Relaxed structures: P63/mcm Hf5Si3(10-10) on P63/mmc Mg(0001)

2 cells of Hf5Si3(10-10) on 10 of Mg(0001), with [0001] along [1-100]; the film is strained by +0.1% and −0.3% in the plane and +0.1% along its normal. The learned potential PET-MAD placed the film on the substrate, for up to three pairs of terminations. DFT then relaxed up to 6 Å on each side of the interface, with the rest of the substrate held and the rest of the film rigid, and the same atoms of each slab alone.

The interface (40 Hf, 50 Mg and 24 Si atoms), relaxed in r2SCAN+rVV10:
114
Lattice="0 5.4417 0 -15.7088 0 0 0 0 38.4" pbc="T T F"
Mg -14.138 0.907 6.965
Mg -10.996 0.907 6.965
Mg -7.854 0.907 6.965
Mg -4.713 0.907 6.965
Mg -1.571 0.907 6.965
Mg -12.567 3.628 6.965
Mg -9.425 3.628 6.965
Mg -6.283 3.628 6.965
Mg -3.142 3.628 6.965
Mg 0 3.628 6.965
Mg -12.566 1.813 9.582
Mg -9.424 1.813 9.582
Mg -6.282 1.813 9.582
Mg -3.14 1.813 9.582
Mg 0.001 1.813 9.582
Mg -14.137 4.534 9.582
Mg -10.995 4.534 9.582
Mg -7.853 4.534 9.582
Mg -4.711 4.534 9.582
Mg -1.57 4.534 9.582
Mg -14.138 0.907 12.179
Mg -10.996 0.907 12.179
Mg -7.854 0.907 12.179
Mg -4.713 0.907 12.179
Mg -1.571 0.907 12.179
Mg -12.567 3.628 12.179
Mg -9.425 3.628 12.179
Mg -6.284 3.628 12.179
Mg -3.142 3.628 12.179
Mg 0 3.628 12.179
Mg -9.476 1.802 14.644
Mg -6.224 1.816 14.647
Mg -14.087 4.524 14.645
Mg -1.63 4.537 14.647
Mg -12.591 1.747 14.778
Mg -3.128 1.887 14.772
Mg -10.972 4.467 14.777
Mg -4.726 4.608 14.772
Mg -0.002 1.809 15.333
Mg -7.852 4.528 15.335
Mg -7.86 1.797 16.991
Mg -15.705 4.521 16.99
Mg -3.029 0.144 17.294
Mg -10.887 0.773 17.292
Mg -4.827 2.865 17.294
Mg -12.678 3.495 17.293
Mg -13.815 0.816 17.942
Mg -9.75 3.536 17.942
Mg -5.95 0.1 17.953
Mg -1.905 2.821 17.952
Hf -0.997 0.377 19.674
Hf -8.854 0.535 19.676
Hf -6.86 3.098 19.674
Hf -14.712 3.257 19.676
Hf -3.922 1.731 20.078
Hf -11.79 1.906 20.077
Hf -3.934 4.452 20.079
Hf -11.775 4.626 20.078
Si -6.317 0.403 20.57
Si -14.17 0.511 20.565
Si -1.54 3.124 20.57
Si -9.396 3.231 20.566
Si -2.412 0.425 22.024
Si -10.268 0.49 22.024
Si -5.445 3.146 22.024
Si -13.298 3.21 22.025
Hf -7.856 1.818 22.407
Hf 0 1.818 22.421
Hf -7.857 4.538 22.423
Hf -0.001 4.539 22.409
Hf -4.913 0.427 22.981
Hf -12.767 0.488 22.983
Hf -2.944 3.147 22.981
Hf -10.799 3.209 22.982
Si -14.854 0.463 24.682
Hf -9.8 0.456 24.682
Si -7 0.463 24.682
Hf -1.945 0.456 24.682
Hf -13.766 3.178 24.683
Si -8.713 3.175 24.682
Hf -5.912 3.178 24.683
Si -0.858 3.175 24.682
Hf -12.774 0.457 26.4
Hf -4.92 0.457 26.4
Hf -10.791 3.178 26.399
Hf -2.937 3.178 26.399
Hf -7.855 1.818 26.943
Hf -0.001 1.818 26.943
Hf -7.856 4.539 26.943
Hf -0.001 4.539 26.943
Si -10.24 0.459 27.339
Si -2.385 0.459 27.339
Si -13.326 3.179 27.34
Si -5.471 3.179 27.34
Si -14.175 0.457 28.81
Si -6.32 0.457 28.81
Si -9.391 3.177 28.81
Si -1.537 3.177 28.81
Hf -11.784 1.817 29.199
Hf -3.929 1.817 29.199
Hf -11.783 4.538 29.199
Hf -3.929 4.538 29.199
Hf -8.837 0.457 29.808
Hf -0.982 0.457 29.808
Hf -14.731 3.178 29.807
Hf -6.877 3.178 29.807
Hf -13.651 0.458 31.381
Hf -5.796 0.458 31.381
Hf -9.917 3.181 31.378
Hf -2.063 3.181 31.378
Si -10.912 0.457 31.461
Si -3.057 0.457 31.461
Si -12.657 3.177 31.461
Si -4.802 3.177 31.461

The strained slab of P63/mcm Hf5Si3(10-10) alone (40 Hf and 24 Si atoms), relaxed in r2SCAN+rVV10:
64
Lattice="0 5.4417 0 -15.7088 0 0 0 0 25.6" pbc="T T F"
Hf -8.963 0.455 6.953
Hf -1.109 0.456 6.953
Hf -14.601 3.175 6.953
Hf -6.747 3.175 6.953
Hf -11.782 1.814 7.395
Hf -3.928 1.815 7.396
Hf -11.783 4.535 7.394
Hf -3.928 4.535 7.393
Si -14.196 0.454 7.543
Si -6.342 0.454 7.543
Si -9.369 3.175 7.543
Si -1.514 3.176 7.544
Si -10.271 0.453 9.281
Si -2.417 0.453 9.281
Si -13.294 3.175 9.281
Si -5.44 3.175 9.281
Hf -7.856 1.814 9.572
Hf -0.002 1.814 9.572
Hf -7.856 4.535 9.574
Hf -0.001 4.535 9.574
Hf -12.804 0.454 10.143
Hf -4.949 0.454 10.143
Hf -10.761 3.175 10.143
Hf -2.907 3.175 10.143
Si -14.853 0.459 11.881
Hf -9.799 0.452 11.88
Si -6.999 0.459 11.881
Hf -1.944 0.452 11.88
Hf -13.765 3.174 11.881
Si -8.712 3.171 11.881
Hf -5.911 3.174 11.881
Si -0.857 3.171 11.881
Hf -12.774 0.453 13.598
Hf -4.919 0.453 13.598
Hf -10.79 3.174 13.598
Hf -2.936 3.174 13.598
Hf -7.854 1.814 14.142
Hf 0 1.814 14.142
Hf -7.855 4.535 14.142
Hf 0 4.535 14.142
Si -10.239 0.455 14.538
Si -2.385 0.455 14.538
Si -13.325 3.175 14.538
Si -5.471 3.175 14.538
Si -14.174 0.453 16.009
Si -6.32 0.453 16.009
Si -9.391 3.173 16.009
Si -1.536 3.173 16.009
Hf -11.783 1.813 16.397
Hf -3.929 1.813 16.397
Hf -11.783 4.534 16.398
Hf -3.928 4.534 16.398
Hf -8.836 0.453 17.006
Hf -0.982 0.453 17.006
Hf -14.73 3.174 17.006
Hf -6.876 3.174 17.006
Hf -13.65 0.454 18.579
Hf -5.795 0.454 18.579
Hf -9.917 3.177 18.576
Hf -2.062 3.177 18.576
Si -10.911 0.453 18.659
Si -3.057 0.453 18.659
Si -12.656 3.173 18.659
Si -4.801 3.173 18.659

The interface (40 Hf, 50 Mg and 24 Si atoms), relaxed in r2SCAN+rVV10:
114
Lattice="0 5.4417 0 -15.7088 0 0 0 0 38.4" pbc="T T F"
Mg -14.138 0.907 6.905
Mg -10.996 0.907 6.905
Mg -7.854 0.907 6.905
Mg -4.713 0.907 6.905
Mg -1.571 0.907 6.905
Mg -12.567 3.628 6.905
Mg -9.425 3.628 6.905
Mg -6.283 3.628 6.905
Mg -3.142 3.628 6.905
Mg 0 3.628 6.905
Mg -12.566 1.813 9.522
Mg -9.424 1.813 9.522
Mg -6.282 1.813 9.522
Mg -3.14 1.813 9.522
Mg 0.001 1.813 9.522
Mg -14.137 4.534 9.522
Mg -10.995 4.534 9.522
Mg -7.853 4.534 9.522
Mg -4.711 4.534 9.522
Mg -1.57 4.534 9.522
Mg -14.138 0.907 12.119
Mg -10.996 0.907 12.119
Mg -7.854 0.907 12.119
Mg -4.713 0.907 12.119
Mg -1.571 0.907 12.119
Mg -12.567 3.628 12.119
Mg -9.425 3.628 12.119
Mg -6.284 3.628 12.119
Mg -3.142 3.628 12.119
Mg 0 3.628 12.119
Mg -3.121 1.704 14.611
Mg -9.411 1.856 14.643
Mg -1.589 4.423 14.606
Mg -11.012 4.578 14.64
Mg -0.007 1.794 14.684
Mg -12.63 1.883 14.681
Mg -4.7 4.516 14.687
Mg -7.785 4.605 14.677
Mg -6.218 1.863 14.798
Mg -14.205 4.583 14.797
Mg -1.487 0.622 17.063
Mg -11.111 1.156 17.118
Mg -3.216 3.355 17.071
Mg -9.307 3.891 17.103
Mg -7.914 1.206 17.316
Mg -12.513 3.913 17.309
Mg -4.52 0.72 17.384
Mg -0.195 3.428 17.388
Mg -14.14 1.044 17.474
Mg -6.267 3.764 17.475
Si -12.591 2.369 19.45
Si -4.752 2.541 19.45
Si -15.634 5.258 19.449
Si -7.792 5.094 19.451
Hf -2.378 1.244 19.812
Hf -2.299 3.965 19.818
Hf -10.104 1.073 19.856
Hf -10.28 3.793 19.852
Hf -7.308 2.436 20.315
Hf -13.074 5.155 20.308
Hf -15.14 2.516 20.355
Hf -5.244 5.238 20.354
Hf -12.158 2.466 22.088
Si -9.329 2.471 22.082
Hf -4.305 2.541 22.085
Si -1.484 2.545 22.073
Si -11.058 5.188 22.081
Hf -8.228 5.188 22.088
Si -3.192 5.27 22.072
Hf -0.371 5.261 22.084
Hf -15.109 2.506 23.784
Hf -7.25 2.497 23.785
Hf -13.136 5.217 23.785
Hf -5.278 5.226 23.784
Hf -10.196 1.126 24.338
Hf -2.337 1.157 24.337
Hf -10.191 3.847 24.34
Hf -2.34 3.878 24.336
Si -12.584 2.5 24.736
Si -4.73 2.5 24.736
Si -15.656 5.224 24.736
Si -7.802 5.224 24.736
Si -8.657 2.499 26.223
Si -0.803 2.499 26.223
Si -11.73 5.223 26.225
Si -3.875 5.223 26.225
Hf -14.121 1.14 26.614
Hf -6.266 1.14 26.614
Hf -14.12 3.861 26.613
Hf -6.266 3.861 26.613
Hf -11.181 2.5 27.161
Hf -3.327 2.5 27.161
Hf -9.205 5.22 27.161
Hf -1.351 5.22 27.161
Hf -8.224 2.5 28.845
Hf -0.369 2.5 28.845
Hf -12.165 5.222 28.846
Hf -4.31 5.222 28.846
Si -13.239 2.501 28.893
Si -5.384 2.501 28.893
Si -15.001 5.221 28.895
Si -7.147 5.221 28.895
Hf -11.199 2.503 30.668
Hf -3.345 2.503 30.668
Hf -9.181 5.223 30.678
Hf -1.327 5.223 30.678
Hf -14.12 1.14 31.144
Hf -6.266 1.14 31.144
Hf -14.117 3.86 31.144
Hf -6.263 3.86 31.144
Si -8.639 2.503 31.513
Si -0.785 2.503 31.513
Si -11.742 5.225 31.51
Si -3.888 5.225 31.51

The strained slab of P63/mcm Hf5Si3(10-10) alone (40 Hf and 24 Si atoms), relaxed in r2SCAN+rVV10:
64
Lattice="0 5.4417 0 -15.7088 0 0 0 0 25.6" pbc="T T F"
Si -12.563 2.462 6.742
Si -4.709 2.462 6.742
Si -15.664 5.183 6.74
Si -7.81 5.183 6.74
Hf -10.187 1.101 7.162
Hf -2.332 1.101 7.163
Hf -10.187 3.822 7.162
Hf -2.332 3.822 7.162
Hf -15.106 2.462 7.623
Hf -7.252 2.462 7.624
Hf -13.122 5.182 7.628
Hf -5.268 5.182 7.628
Hf -12.129 2.462 9.415
Si -9.297 2.462 9.387
Hf -4.274 2.462 9.415
Si -1.443 2.462 9.386
Si -11.073 5.182 9.387
Hf -8.241 5.183 9.414
Si -3.219 5.182 9.387
Hf -0.387 5.183 9.414
Hf -15.093 2.463 11.114
Hf -7.239 2.463 11.114
Hf -13.132 5.183 11.115
Hf -5.278 5.183 11.115
Hf -10.186 1.101 11.653
Hf -2.331 1.101 11.653
Hf -10.185 3.822 11.654
Hf -2.331 3.822 11.654
Si -12.577 2.461 12.057
Si -4.722 2.461 12.057
Si -15.649 5.185 12.057
Si -7.794 5.185 12.057
Si -8.65 2.46 13.544
Si -0.795 2.46 13.544
Si -11.722 5.184 13.546
Si -3.868 5.184 13.546
Hf -14.113 1.101 13.935
Hf -6.259 1.101 13.935
Hf -14.113 3.822 13.935
Hf -6.258 3.822 13.935
Hf -11.174 2.461 14.482
Hf -3.319 2.461 14.482
Hf -9.198 5.181 14.482
Hf -1.343 5.181 14.482
Si -13.231 2.462 16.214
Hf -8.216 2.461 16.166
Si -5.377 2.462 16.214
Hf -0.362 2.461 16.166
Si -14.994 5.182 16.216
Hf -12.157 5.183 16.167
Si -7.139 5.182 16.216
Hf -4.303 5.183 16.167
Hf -11.192 2.464 17.989
Hf -3.337 2.464 17.989
Hf -9.173 5.184 17.999
Hf -1.319 5.184 17.999
Hf -14.113 1.101 18.465
Hf -6.258 1.101 18.465
Hf -14.109 3.821 18.465
Hf -6.255 3.821 18.465
Si -8.632 2.464 18.834
Si -0.777 2.464 18.834
Si -11.734 5.186 18.832
Si -3.88 5.186 18.832

The interface (40 Hf, 50 Mg and 24 Si atoms), relaxed in r2SCAN+rVV10:
114
Lattice="0 5.4417 0 -15.7088 0 0 0 0 38.4" pbc="T T F"
Mg -14.138 0.907 7.011
Mg -10.996 0.907 7.011
Mg -7.854 0.907 7.011
Mg -4.713 0.907 7.011
Mg -1.571 0.907 7.011
Mg -12.567 3.628 7.011
Mg -9.425 3.628 7.011
Mg -6.283 3.628 7.011
Mg -3.142 3.628 7.011
Mg 0 3.628 7.011
Mg -12.566 1.813 9.627
Mg -9.424 1.813 9.627
Mg -6.282 1.813 9.627
Mg -3.14 1.813 9.627
Mg 0.001 1.813 9.627
Mg -14.137 4.534 9.627
Mg -10.995 4.534 9.627
Mg -7.853 4.534 9.627
Mg -4.711 4.534 9.627
Mg -1.57 4.534 9.627
Mg -14.138 0.907 12.224
Mg -10.996 0.907 12.224
Mg -7.854 0.907 12.224
Mg -4.713 0.907 12.224
Mg -1.571 0.907 12.224
Mg -12.567 3.628 12.224
Mg -9.425 3.628 12.224
Mg -6.284 3.628 12.224
Mg -3.142 3.628 12.224
Mg 0 3.628 12.224
Mg -12.588 1.817 14.707
Mg -4.691 4.54 14.706
Mg -3.123 1.734 14.791
Mg -6.283 1.822 14.848
Mg -9.36 1.883 14.839
Mg -14.155 4.453 14.788
Mg -10.997 4.543 14.846
Mg -7.922 4.604 14.835
Mg -0.049 1.789 14.863
Mg -1.52 4.51 14.867
Mg -14.074 0.803 17.176
Mg -11.058 1.099 17.175
Mg -3.212 3.53 17.179
Mg -6.227 3.827 17.172
Mg -4.698 0.932 17.468
Mg -12.576 3.65 17.467
Mg -1.421 0.349 17.961
Mg -7.984 1.562 17.979
Mg -0.145 3.073 17.951
Mg -9.289 4.286 17.986
Si -13.491 2.248 19.616
Si -5.633 2.356 19.606
Si -3.778 4.973 19.618
Si -11.636 5.072 19.608
Hf -10.603 2.293 19.817
Hf -2.755 2.3 19.817
Hf -14.514 5.016 19.817
Hf -6.666 5.017 19.817
Hf -15.521 2.306 21.399
Hf -7.665 2.297 21.396
Hf -9.604 5.018 21.397
Hf -1.748 5.028 21.4
Hf -12.561 0.94 21.917
Hf -4.708 0.942 21.908
Hf -12.562 3.662 21.908
Hf -4.708 3.662 21.917
Si -10.171 2.297 22.392
Si -2.317 2.307 22.392
Si -14.952 5.026 22.392
Si -7.098 5.018 22.392
Si -14.091 2.301 23.83
Si -6.238 2.302 23.83
Si -11.031 5.022 23.83
Si -3.178 5.021 23.83
Hf -8.632 0.941 24.242
Hf -0.783 0.941 24.241
Hf -8.637 3.662 24.244
Hf -0.776 3.662 24.244
Hf -11.57 2.301 24.782
Hf -3.716 2.301 24.782
Hf -13.554 5.022 24.78
Hf -5.699 5.022 24.78
Hf -14.544 2.302 26.5
Si -9.491 2.299 26.5
Hf -6.69 2.302 26.5
Si -1.636 2.299 26.5
Si -15.632 5.028 26.5
Hf -10.578 5.021 26.5
Si -7.778 5.028 26.5
Hf -2.724 5.021 26.5
Hf -11.555 2.303 28.21
Hf -3.701 2.303 28.21
Hf -13.572 5.022 28.213
Hf -5.717 5.022 28.213
Hf -8.636 0.942 28.803
Hf -0.781 0.942 28.803
Hf -8.637 3.663 28.804
Hf -0.783 3.663 28.804
Si -14.069 2.304 29.099
Si -6.215 2.304 29.099
Si -11.056 5.028 29.098
Si -3.202 5.028 29.098
Si -10.153 2.305 30.784
Si -2.299 2.305 30.784
Si -14.969 5.024 30.784
Si -7.114 5.024 30.784
Hf -12.561 0.942 30.995
Hf -4.707 0.942 30.995
Hf -12.562 3.663 30.993
Hf -4.707 3.663 30.993
Hf -15.385 2.303 31.44
Hf -7.531 2.303 31.44
Hf -9.738 5.027 31.437
Hf -1.884 5.027 31.437

The strained slab of P63/mcm Hf5Si3(10-10) alone (40 Hf and 24 Si atoms), relaxed in r2SCAN+rVV10:
64
Lattice="0 5.4417 0 -15.7088 0 0 0 0 25.6" pbc="T T F"
Si -13.405 2.3 6.919
Si -5.55 2.301 6.919
Si -11.719 5.021 6.919
Si -3.865 5.021 6.919
Hf -10.668 2.301 7.008
Hf -2.814 2.3 7.008
Hf -14.455 5.021 7.008
Hf -6.602 5.021 7.008
Hf -15.498 2.3 8.593
Hf -7.644 2.3 8.593
Hf -9.625 5.021 8.593
Hf -1.771 5.021 8.593
Hf -12.562 0.94 9.19
Hf -4.707 0.94 9.19
Hf -12.562 3.661 9.19
Hf -4.707 3.661 9.191
Si -10.161 2.3 9.578
Si -2.307 2.3 9.578
Si -14.962 5.021 9.578
Si -7.108 5.021 9.578
Si -14.098 2.301 11.062
Si -6.244 2.3 11.062
Si -11.024 5.021 11.062
Si -3.17 5.021 11.062
Hf -8.634 0.94 11.447
Hf -0.78 0.94 11.447
Hf -8.634 3.661 11.449
Hf -0.78 3.661 11.449
Hf -11.57 2.3 12.002
Hf -3.715 2.3 12.002
Hf -13.553 5.021 12
Hf -5.699 5.021 12
Hf -14.544 2.301 13.72
Si -9.49 2.297 13.72
Hf -6.689 2.301 13.72
Si -1.636 2.297 13.72
Si -15.632 5.027 13.72
Hf -10.578 5.02 13.72
Si -7.778 5.027 13.72
Hf -2.723 5.02 13.72
Hf -11.555 2.302 15.43
Hf -3.701 2.302 15.43
Hf -13.571 5.021 15.433
Hf -5.717 5.021 15.433
Hf -8.636 0.941 16.023
Hf -0.781 0.941 16.023
Hf -8.637 3.662 16.024
Hf -0.782 3.662 16.024
Si -14.069 2.303 16.319
Si -6.215 2.303 16.319
Si -11.056 5.027 16.318
Si -3.201 5.027 16.318
Si -10.153 2.303 18.004
Si -2.299 2.303 18.004
Si -14.969 5.022 18.004
Si -7.114 5.022 18.004
Hf -12.561 0.941 18.215
Hf -4.706 0.941 18.215
Hf -12.562 3.661 18.213
Hf -4.707 3.661 18.213
Hf -15.385 2.301 18.66
Hf -7.531 2.301 18.66
Hf -9.738 5.026 18.657
Hf -1.883 5.026 18.657
